Relaxed crystal structures

Re5Os2B4 (R-3m), relaxed in r2SCAN:
{"group": "R-3m", "cell": {"a": 2.874, "c": 53.621}, "sites": [["Re", "3a", 0, 0, 0], ["Re", "6c", 0, 0, 0.2386], ["Re", "6c", 0, 0, 0.146], ["Os", "6c", 0, 0, 0.0539], ["B", "6c", 0, 0, 0.3052], ["B", "6c", 0, 0, 0.4539]]}

Re5Os2B4 (R-3m), relaxed in r2SCAN:
{"group": "R-3m", "cell": {"a": 2.85, "c": 54.368}, "sites": [["Re", "3a", 0, 0, 0], ["Re", "6c", 0, 0, 0.24], ["Re", "6c", 0, 0, 0.1865], ["Os", "6c", 0, 0, 0.0537], ["B", "6c", 0, 0, 0.3055], ["B", "6c", 0, 0, 0.1199]]}

Re5Os2B4 (R3m), relaxed in r2SCAN:
{"group": "R3m", "cell": {"a": 2.849, "c": 54.408}, "sites": [["Re", "3a", 0, 0, 0], ["Re", "3a", 0, 0, 0.7598], ["Re", "3a", 0, 0, 0.8133], ["Re", "3a", 0, 0, 0.1863], ["Re", "3a", 0, 0, 0.2396], ["Os", "3a", 0, 0, 0.0536], ["Os", "3a", 0, 0, 0.9463], ["B", "3a", 0, 0, 0.6943], ["B", "3a", 0, 0, 0.1198], ["B", "3a", 0, 0, 0.8799], ["B", "3a", 0, 0, 0.6396]]}

Re2Os5B4 (R-3m), relaxed in r2SCAN:
{"group": "R-3m", "cell": {"a": 2.835, "c": 54.212}, "sites": [["Os", "3a", 0, 0, 0], ["Os", "6c", 0, 0, 0.2934], ["Os", "6c", 0, 0, 0.1865], ["Re", "6c", 0, 0, 0.2398], ["B", "6c", 0, 0, 0.0657], ["B", "6c", 0, 0, 0.1208]]}

W2Re5B4 (R-3m), relaxed in PBE:
{"group": "R-3m", "cell": {"a": 2.884, "c": 55.697}, "sites": [["Re", "3a", 0, 0, 0], ["Re", "6c", 0, 0, 0.2939], ["Re", "6c", 0, 0, 0.1866], ["W", "6c", 0, 0, 0.2403], ["B", "6c", 0, 0, 0.065], ["B", "6c", 0, 0, 0.1214]]}

Re2Os5B4 (R-3m), relaxed in r2SCAN:
{"group": "R-3m", "cell": {"a": 2.851, "c": 53.641}, "sites": [["Os", "3a", 0, 0, 0], ["Os", "6c", 0, 0, 0.0537], ["Os", "6c", 0, 0, 0.1864], ["Re", "6c", 0, 0, 0.2398], ["B", "6c", 0, 0, 0.3056], ["B", "6c", 0, 0, 0.1205]]}

Re2Os5B4 (R3m), relaxed in PBE:
{"group": "R3m", "cell": {"a": 2.853, "c": 54.319}, "sites": [["Re", "3a", 0, 0, 0], ["Re", "3a", 0, 0, 0.8138], ["Os", "3a", 0, 0, 0.2932], ["Os", "3a", 0, 0, 0.7068], ["Os", "3a", 0, 0, 0.1866], ["Os", "3a", 0, 0, 0.2398], ["Os", "3a", 0, 0, 0.7602], ["B", "3a", 0, 0, 0.0664], ["B", "3a", 0, 0, 0.9336], ["B", "3a", 0, 0, 0.1201], ["B", "3a", 0, 0, 0.8794]]}

Ru2Os5B4 (R-3m), relaxed in r2SCAN:
{"group": "R-3m", "cell": {"a": 2.827, "c": 53.632}, "sites": [["Os", "3a", 0, 0, 0], ["Os", "6c", 0, 0, 0.293], ["Os", "6c", 0, 0, 0.1866], ["Ru", "6c", 0, 0, 0.2396], ["B", "6c", 0, 0, 0.0662], ["B", "6c", 0, 0, 0.1202]]}

W2Os5B4 (R-3m), relaxed in PBE:
{"group": "R-3m", "cell": {"a": 2.87, "c": 54.874}, "sites": [["Os", "3a", 0, 0, 0], ["Os", "6c", 0, 0, 0.0533], ["Os", "6c", 0, 0, 0.1867], ["W", "6c", 0, 0, 0.2403], ["B", "6c", 0, 0, 0.3062], ["B", "6c", 0, 0, 0.1217]]}

Re5Ru2B4 (R-3m), relaxed in r2SCAN:
{"group": "R-3m", "cell": {"a": 2.846, "c": 54.24}, "sites": [["Re", "3a", 0, 0, 0], ["Re", "6c", 0, 0, 0.0541], ["Re", "6c", 0, 0, 0.1861], ["Ru", "6c", 0, 0, 0.2395], ["B", "6c", 0, 0, 0.3057], ["B", "6c", 0, 0, 0.1188]]}

Y2Ir5B4 (Cmmm), relaxed in r2SCAN:
{"group": "Cmmm", "cell": {"a": 5.47, "b": 9.423, "c": 5.962}, "sites": [["Y", "4k", 0, 0, 0.2458], ["Ir", "2b", 0.5, 0, 0], ["Ir", "4e", 0.25, 0.25, 0], ["Ir", "4f", 0.25, 0.25, 0.5], ["B", "8n", 0, 0.3421, 0.2557]]}

Y2Ir5B4 (P4/mmm), relaxed in r2SCAN:
{"group": "P4/mmm", "cell": {"a": 4.01, "c": 9.539}, "sites": [["Y", "1a", 0, 0, 0], ["Y", "1b", 0, 0, 0.5], ["Ir", "1c", 0.5, 0.5, 0], ["Ir", "4i", 0, 0.5, 0.2726], ["B", "2h", 0.5, 0.5, 0.215], ["B", "2h", 0.5, 0.5, 0.4069]]}
